Relaxed point defects in LiBaAs (P63/mmc)

Each is one defect in a periodic cell, named by the atoms that it adds and removes. Nearby atoms may have rearranged, and its site needn't be the most stable one. Unless it was free, the lattice is the bulk crystal's, which may come from another functional.

One As vacancy (As31Ba32Li32, charge +3), relaxed in r2SCAN:
95
Lattice="11.5699 4.0079 -8.8483 -2.314 12.0238 -8.8483 11.5699 4.0079 8.8483" pbc="T T T"
As 9.25 13.358 -15.478
Ba 9.253 15.869 -13.401
Li 11.571 9.346 -11.062
As 9.258 10.685 -11.06
Li 9.252 13.336 -11.06
Li 4.62 13.383 -11.063
Li 13.876 13.385 -11.062
As 6.982 14.715 -11.06
As 11.516 14.71 -11.06
Li 16.163 17.348 -11.063
Ba 4.63 8.032 -8.862
Ba 9.262 8.003 -8.879
Ba 2.308 12.016 -8.872
Ba 6.92 11.999 -8.862
Ba 11.577 11.996 -8.861
Ba 16.17 12.028 -8.853
Ba 18.485 16.04 -8.854
Ba 13.929 15.997 -8.781
Ba 9.251 15.87 -8.721
Li 6.913 6.662 -6.679
Li 0.026 10.688 -6.65
Li 4.629 10.678 -6.655
Li 9.248 10.707 -6.678
Li 13.877 10.708 -6.66
Li 18.483 18.686 -6.661
As 9.256 5.343 -6.58
As 13.863 5.346 -6.573
Li 2.307 6.7 -6.608
Li 11.561 6.676 -6.639
As 2.317 9.345 -6.636
As 6.935 9.347 -6.647
As 11.563 9.338 -6.579
As 16.189 9.344 -6.63
As 4.626 13.347 -6.635
As 9.25 13.359 -6.641
As 13.887 13.353 -6.634
As 18.505 13.354 -6.623
Li 6.913 14.678 -6.61
Li 11.595 14.698 -6.623
Li 16.199 14.686 -6.61
As 16.197 17.354 -6.634
Ba 9.105 8.092 -4.559
Ba 14.016 8.087 -4.553
Ba 6.893 3.976 -4.486
Ba 2.356 11.989 -4.492
Ba 11.565 12.069 -4.488
Ba 2.302 3.993 -4.398
Ba 0.007 7.988 -4.411
Ba 4.6 8.019 -4.419
Ba 6.916 12.033 -4.42
Ba 16.201 12.037 -4.412
Ba 20.831 12.012 -4.394
Ba 13.878 16.025 -4.401
Ba 18.494 16.008 -4.412
As 4.625 2.673 -2.212
Li 8.887 5.133 -2.214
Li 14.252 5.123 -2.21
Li 4.648 5.335 -2.213
As 2.317 6.686 -2.212
As 6.98 6.708 -2.211
As 16.152 6.706 -2.211
Li 20.822 9.34 -2.213
Li 6.918 9.356 -2.214
Li 16.208 9.354 -2.213
Li 11.56 9.764 -2.22
As 9.242 10.627 -2.212
As 13.88 10.63 -2.213
As 4.619 10.684 -2.214
As 18.507 10.674 -2.211
Li 9.266 13.333 -2.214
Li 13.851 13.341 -2.216
Li 18.512 13.351 -2.214
As 6.93 14.677 -2.212
As 11.559 14.683 -2.213
As 16.188 14.692 -2.215
Ba 2.302 3.993 -0.026
Ba 18.53 8.009 -0.012
Ba 6.892 3.977 0.062
Ba 9.106 8.095 0.136
Ba 14.014 8.089 0.128
Ba 11.565 12.067 0.061
As 13.863 5.347 2.149
Li 4.632 2.635 2.199
As 9.256 5.343 2.157
Li 16.201 6.643 2.226
Li 11.561 6.676 2.219
As 11.562 9.339 2.158
As 16.189 9.344 2.208
Li 6.915 6.662 2.255
Li 9.25 10.707 2.256
Ba 6.961 4.003 4.437
Ba 11.569 4.013 4.449
Li 13.885 5.333 6.635
As 11.569 6.671 6.635
Ba 11.57 4.012 8.822

As in place of one Li atom (As33Ba32Li31, charge +2), loosely relaxed in r2SCAN:
96
Lattice="11.5699 4.0079 -8.8483 -2.314 12.0238 -8.8483 11.5699 4.0079 8.8483" pbc="T T T"
As 9.26 13.39 -15.504
Li 7.024 14.67 -15.486
Ba 6.957 12.032 -13.286
Ba 13.919 16.011 -13.2
Li 11.571 9.355 -11.188
As 9.26 10.684 -11.067
Li 13.894 13.346 -11.057
Li 4.642 13.353 -11.073
Li 9.248 13.352 -11.056
As 6.942 14.694 -11.06
Li 16.215 17.367 -11.056
As 11.577 14.683 -11.043
Ba 9.273 8.003 -8.999
Ba 4.639 8.025 -8.857
Ba 2.339 12.009 -8.922
Ba 6.94 12.01 -8.856
Ba 11.569 12.038 -8.914
Ba 9.252 16.024 -8.824
Ba 13.897 16.023 -8.832
As 11.574 6.678 -7.031
Li 2.33 6.72 -6.652
As 6.951 9.347 -6.653
As 16.172 9.333 -6.654
Li 6.915 14.663 -6.652
Li 11.577 14.663 -6.653
As 4.704 5.362 -6.647
Li 6.961 6.77 -6.634
As 2.283 9.42 -6.644
Li 9.188 10.627 -6.634
Li 13.945 10.629 -6.637
Li -0.074 10.671 -6.638
Li 4.612 10.697 -6.645
As 9.279 13.285 -6.646
As 13.859 13.3 -6.642
As 4.553 13.353 -6.643
As 18.507 13.362 -6.645
Li 16.214 14.687 -6.646
As 16.238 17.419 -6.643
As 9.394 5.424 -6.529
As 13.751 5.42 -6.512
As 11.57 9.194 -6.529
Ba 9.253 16.015 -4.492
Ba 13.901 16.021 -4.462
Ba 6.918 3.993 -4.36
Ba -0.004 8.03 -4.449
Ba 4.638 8.023 -4.431
Ba 6.942 12.011 -4.431
Ba 16.197 12.009 -4.437
Ba 11.57 12.052 -4.36
Ba 11.57 4.035 -4.333
Ba 9.28 8.002 -4.332
Ba 13.858 8.001 -4.333
Li 20.823 9.349 -2.34
Li 18.502 13.366 -2.251
As 4.63 2.667 -2.229
Li 9.25 5.338 -2.159
Li 4.63 5.358 -2.231
As 2.308 6.674 -2.221
As 6.939 6.68 -2.218
As 11.578 6.675 -2.151
As 16.213 6.68 -2.195
Li 6.938 9.354 -2.2
Li 11.572 9.36 -2.158
Li 16.2 9.363 -2.208
As 4.625 10.69 -2.219
As 9.254 10.69 -2.218
As 13.885 10.689 -2.213
As 18.517 10.687 -2.219
Li 9.245 13.352 -2.23
Li 13.896 13.351 -2.225
As 6.944 14.704 -2.22
As 11.575 14.696 -2.229
As 16.192 14.699 -2.226
Li 13.899 5.335 -2.145
Ba 2.298 3.994 -0.152
Ba 18.5 8.01 -0.065
Ba 6.934 4.007 -0.001
Ba 4.631 8.004 -0.002
Ba 9.258 8.014 0.02
Ba 13.889 8.023 0.024
Ba 6.954 12.026 -0.003
Ba 11.567 12.031 -0.001
Li 4.603 2.744 2.209
As 9.248 5.32 2.201
As 13.908 5.331 2.201
Li 6.928 6.667 2.197
Li 11.577 6.676 2.219
Li 16.231 6.691 2.196
As 11.587 9.371 2.2
Li 9.26 10.706 2.196
Ba 6.926 4.004 4.4
Ba 9.252 8.019 4.359
Ba 13.897 8.027 4.355
Li 13.895 5.338 6.495
As 11.579 6.674 6.473
Ba 11.576 4.029 8.698

One interstitial Li atom (As32Ba32Li33, charge +1), relaxed in r2SCAN:
97
Lattice="11.5699 4.0079 -8.8483 -2.314 12.0238 -8.8483 11.5699 4.0079 8.8483" pbc="T T T"
Li 6.902 14.671 -15.418
Ba 11.564 12.063 -13.287
Li 11.565 9.353 -11.064
As 9.267 10.676 -11.066
Li 4.625 13.357 -11.071
Li 9.257 13.366 -11.072
Li 13.873 13.396 -11.069
As 6.941 14.7 -11.07
As 11.561 14.726 -11.063
Li 16.163 17.358 -11.075
Ba 6.969 12.005 -8.858
Ba 18.495 16.017 -8.852
Ba 9.256 8.003 -8.848
Ba 13.874 8.233 -8.834
Ba 2.487 11.912 -8.844
Ba 11.562 12.066 -8.849
Ba 13.871 16.041 -8.825
Ba 20.631 19.931 -8.837
As 13.877 5.347 -6.907
Li 11.575 6.673 -6.754
Li -0.005 10.704 -6.767
Li 6.912 14.678 -6.688
As 4.619 5.347 -6.635
As 9.233 5.328 -6.618
Li 6.938 6.673 -6.621
As 6.953 9.34 -6.641
As 2.319 9.351 -6.638
As 11.567 9.372 -6.62
As 16.192 9.365 -6.634
Li 4.659 10.662 -6.602
Li 9.254 10.687 -6.633
Li 13.88 10.729 -6.581
As 4.631 13.343 -6.641
As 18.521 13.349 -6.636
As 9.248 13.358 -6.644
As 13.883 13.366 -6.637
Li 11.563 14.706 -6.556
Li 16.217 14.677 -6.647
As 16.191 17.353 -6.628
As 20.81 17.36 -6.63
Ba 2.298 12.033 -4.459
Ba 9.109 15.955 -4.452
Ba 6.924 4.008 -4.414
Ba 11.573 4.017 -4.446
Ba 2.298 4.163 -4.448
Ba 4.626 8.023 -4.422
Ba 9.275 8.005 -4.434
Ba 13.876 8.003 -4.449
Ba 18.472 7.993 -4.443
Ba 6.934 12.016 -4.428
Ba 11.555 12.029 -4.417
Ba 16.219 12.006 -4.424
Ba 14.003 15.948 -4.442
Ba 18.531 16.011 -4.421
As 0.076 2.617 -2.182
As 4.536 2.625 -2.184
Li 4.619 5.345 -2.219
Li 9.265 5.345 -2.222
Li 13.878 5.346 -2.211
As 2.306 6.734 -2.227
As 6.938 6.674 -2.216
As 11.585 6.669 -2.216
As 16.167 6.667 -2.219
Li 11.575 9.34 -2.222
Li 16.188 9.339 -2.227
Li 20.813 9.337 -2.215
Li 6.944 9.352 -2.227
As 4.612 10.698 -2.22
As 9.259 10.691 -2.217
As 13.878 10.679 -2.221
As 18.518 10.673 -2.216
Li 13.88 13.348 -2.217
Li 18.533 13.338 -2.222
Li 9.246 13.36 -2.214
As 6.889 14.667 -2.225
As 16.238 14.662 -2.227
As 11.559 14.785 -2.181
Li 2.304 1.34 -0.872
Ba 6.93 4.011 -0.014
Ba 11.567 4.017 0.003
Ba 4.63 8.035 -0.007
Ba 9.268 8.008 -0.007
Ba 13.875 8.006 0.01
Ba 18.464 7.991 0.008
Ba 11.558 12.021 -0.009
Ba 16.222 11.996 -0.006
Li 4.605 2.659 2.071
As 9.243 5.336 2.197
Li 6.942 6.677 2.201
As 11.564 9.359 2.199
Li 9.253 10.682 2.209
Li 13.878 10.713 2.178
Li 11.567 6.676 2.276
Li 16.171 6.667 2.315
As 13.873 5.346 2.442
Ba 9.26 8.003 4.418
Li 13.862 5.34 5.669

One As vacancy (As31Ba32Li32, charge +2, atomic moments summing to 0.2 μB), relaxed in r2SCAN:
95
Lattice="11.5699 4.0079 -8.8483 -2.314 12.0238 -8.8483 11.5699 4.0079 8.8483" pbc="T T T"
As 9.256 13.361 -15.474
Ba 9.257 15.916 -13.367
Li 11.574 9.35 -11.063
As 9.261 10.686 -11.06
Li 9.257 13.346 -11.06
Li 4.627 13.374 -11.064
Li 13.882 13.376 -11.062
As 6.97 14.713 -11.062
As 11.54 14.711 -11.061
Li 16.179 17.356 -11.062
Ba 4.632 8.029 -8.855
Ba 9.263 8.008 -8.868
Ba 2.315 12.019 -8.863
Ba 6.929 12.007 -8.855
Ba 11.58 12.006 -8.855
Ba 16.183 12.026 -8.852
Ba 18.498 16.039 -8.852
Ba 9.256 15.918 -8.755
Ba 13.919 16.008 -8.81
Li 6.925 6.667 -6.666
Li 9.255 10.704 -6.665
Li 13.882 10.704 -6.65
Li 18.494 18.692 -6.651
As 9.26 5.344 -6.598
As 13.875 5.346 -6.595
Li 2.313 6.697 -6.616
Li 11.567 6.678 -6.643
As 2.32 9.348 -6.635
As 6.942 9.348 -6.637
As 11.569 9.344 -6.597
As 16.194 9.347 -6.626
Li 0.023 10.686 -6.646
Li 4.631 10.682 -6.644
As 4.63 13.351 -6.635
As 9.256 13.361 -6.645
As 13.89 13.356 -6.635
As 18.513 13.356 -6.634
Li 6.924 14.684 -6.618
Li 11.592 14.696 -6.626
Li 16.203 14.69 -6.622
As 16.201 17.36 -6.635
Ba 6.914 3.988 -4.459
Ba 9.153 8.071 -4.523
Ba 13.981 8.066 -4.519
Ba 2.347 12.001 -4.462
Ba 11.57 12.053 -4.46
Ba 2.309 4 -4.408
Ba 0.01 7.998 -4.415
Ba 4.613 8.018 -4.42
Ba 6.929 12.032 -4.421
Ba 16.204 12.036 -4.418
Ba 20.832 12.016 -4.406
Ba 13.884 16.028 -4.411
Ba 18.501 16.016 -4.418
As 4.629 2.674 -2.213
Li 9.036 5.216 -2.213
Li 14.111 5.21 -2.21
Li 4.646 5.339 -2.213
As 2.32 6.685 -2.213
As 6.974 6.695 -2.211
As 16.167 6.693 -2.212
Li 20.826 9.344 -2.213
Li 6.932 9.355 -2.213
Li 16.206 9.353 -2.213
Li 11.568 9.602 -2.217
As 9.256 10.648 -2.212
As 13.879 10.649 -2.214
As 4.628 10.685 -2.214
As 18.512 10.679 -2.212
Li 9.266 13.342 -2.214
Li 13.868 13.348 -2.217
Li 18.514 13.355 -2.214
As 6.937 14.683 -2.213
As 11.565 14.689 -2.213
As 16.194 14.694 -2.215
Ba 2.309 4 -0.016
Ba 6.914 3.987 0.036
Ba 18.529 8.011 -0.007
Ba 11.572 12.054 0.036
Ba 9.155 8.073 0.097
Ba 13.979 8.069 0.093
Li 4.638 2.647 2.203
As 9.259 5.344 2.175
As 13.875 5.346 2.171
Li 6.926 6.667 2.241
Li 11.567 6.678 2.222
Li 16.206 6.656 2.223
As 11.568 9.345 2.175
As 16.194 9.347 2.204
Li 9.257 10.704 2.242
Ba 6.96 4.004 4.432
Ba 11.571 4.011 4.44
Li 13.889 5.337 6.636
As 11.573 6.675 6.635
Ba 11.571 4.011 8.833

One Li vacancy (As32Ba32Li31, charge -1), relaxed in r2SCAN:
95
Lattice="11.5699 4.0079 -8.8483 -2.314 12.0238 -8.8483 11.5699 4.0079 8.8483" pbc="T T T"
As 9.255 13.375 -15.483
Ba 6.939 12.027 -13.263
Ba 11.571 12.031 -13.267
As 4.647 10.682 -11.064
As 9.263 10.699 -11.061
Li 4.628 13.361 -11.054
Li 9.258 13.401 -11.121
Li 13.885 13.368 -11.069
As 6.94 14.705 -11.072
As 11.568 14.717 -11.085
Li 16.196 17.369 -11.069
Li 6.976 9.337 -11.009
Li 11.568 9.363 -11.04
Ba 6.966 12.032 -8.856
Ba 11.567 12.055 -8.852
Ba 13.878 16.039 -8.856
Ba 2.335 12.015 -8.842
Ba 11.567 4.122 -8.729
Ba 9.354 7.963 -8.725
Ba 13.788 7.967 -8.729
As 9.118 5.271 -6.633
As 14.016 5.27 -6.64
Li 6.897 6.651 -6.635
As 2.342 9.316 -6.635
As 6.963 9.344 -6.635
As 16.19 9.354 -6.635
As 11.567 9.512 -6.631
Li 0.049 10.666 -6.638
Li 4.653 10.679 -6.636
Li 9.263 10.747 -6.631
Li 13.878 10.75 -6.63
As 4.674 13.362 -6.636
As 9.248 13.405 -6.634
As 13.896 13.396 -6.634
As 18.508 13.368 -6.635
Li 6.953 14.718 -6.633
Li 11.568 14.716 -6.633
Li 16.195 14.703 -6.633
As 16.174 17.347 -6.634
Li 18.458 18.686 -6.632
Ba 11.567 4.123 -4.545
Ba 9.356 7.963 -4.544
Ba 13.788 7.968 -4.543
Ba 2.309 4.013 -4.399
Ba 6.914 4.003 -4.42
Ba 4.635 7.999 -4.416
Ba 18.511 8.018 -4.418
Ba 2.333 12.018 -4.432
Ba 6.962 12.031 -4.416
Ba 16.202 12.034 -4.415
Ba 20.819 12.032 -4.403
Ba 11.566 12.057 -4.419
Ba 13.878 16.04 -4.415
Li 6.972 9.338 -2.259
Li 16.17 9.338 -2.269
Li 2.309 1.343 -2.172
As -0.005 2.682 -2.211
As 4.613 2.669 -2.186
Li 4.6 5.33 -2.156
Li 9.253 5.348 -2.238
Li 13.88 5.35 -2.249
As 2.31 6.684 -2.204
As 6.94 6.676 -2.211
As 11.566 6.689 -2.214
As 16.182 6.678 -2.236
Li 11.568 9.362 -2.24
Li 20.821 9.357 -2.189
As 4.645 10.682 -2.209
As 9.261 10.698 -2.212
As 13.88 10.692 -2.223
As 18.51 10.683 -2.212
Li 9.258 13.396 -2.16
Li 13.887 13.367 -2.207
As 6.94 14.705 -2.203
As 11.568 14.716 -2.185
Ba 6.944 4.012 -0.006
Ba 11.567 4.017 -0.025
Ba 4.628 8.024 -0.007
Ba 9.25 8.024 -0.018
Ba 13.877 8.021 -0.024
Ba 18.485 8.011 -0.005
Ba 6.938 12.028 -0.007
Ba 11.572 12.029 -0.006
Ba 16.205 12.007 -0.007
Li 4.676 2.647 2.209
As 9.251 5.357 2.213
As 13.876 5.353 2.213
Li 6.939 6.688 2.213
Li 11.563 6.688 2.214
Li 16.182 6.679 2.213
As 16.157 9.344 2.213
As 11.558 9.356 2.214
Li 9.251 10.695 2.214
Li 13.871 10.673 2.215
Ba 11.567 4.017 4.448
